Relaxed structures from a DFT study of a 5-layer stack of BN in Ab Ba Ac Cb Bc stacking; sites lettered from the bottom, anions in capitals

They can include metastable forms, forms that only their symmetry keeps from distorting, and reference structures, such as a clean host or a free molecule. Many lattices were held, and may come from another functional.

A free-standing sheet (5 B and 5 N atoms), relaxed in r2SCAN+rVV10:
10
Lattice="2.1632 -1.2489 0 2.1632 1.2489 0 0 0 27" pbc="T T F"
N 0 0 6.95
B 1.442 0 6.952
B 0 0 10.237
N 1.442 0 10.237
N 0 0 13.498
B 2.884 0 13.498
B 1.442 0 16.763
N 2.884 0 16.762
N 1.442 0 20.052
B 2.884 0 20.05

A free-standing sheet (5 B and 5 N atoms), relaxed in rev-vdW-DF2:
10
Lattice="2.1726 -1.2544 0 2.1726 1.2544 0 0 0 27" pbc="T T F"
N 0 0 6.954
B 1.448 0 6.955
B 0 0 10.239
N 1.448 0 10.239
N 0 0 13.497
B 2.897 0 13.498
B 1.448 0 16.761
N 2.897 0 16.76
N 1.448 0 20.049
B 2.897 0 20.048

A free-standing sheet (5 B and 5 N atoms), relaxed in optB86b-vdW:
10
Lattice="2.1739 -1.2551 0 2.1739 1.2551 0 0 0 27" pbc="T T F"
N 0 0 6.979
B 1.449 0 6.981
B 0 0 10.251
N 1.449 0 10.251
N 0 0 13.497
B 2.899 0 13.498
B 1.449 0 16.749
N 2.899 0 16.748
N 1.449 0 20.024
B 2.899 0 20.023

A free-standing sheet (5 B and 5 N atoms), relaxed in LDA:
10
Lattice="2.156 -1.2447 0 2.156 1.2447 0 0 0 27" pbc="T T F"
N 0 0 7.02
B 1.437 0 7.022
B 0 0 10.268
N 1.437 0 10.268
N 0 0 13.496
B 2.875 0 13.497
B 1.437 0 16.731
N 2.875 0 16.73
N 1.437 0 19.985
B 2.875 0 19.982
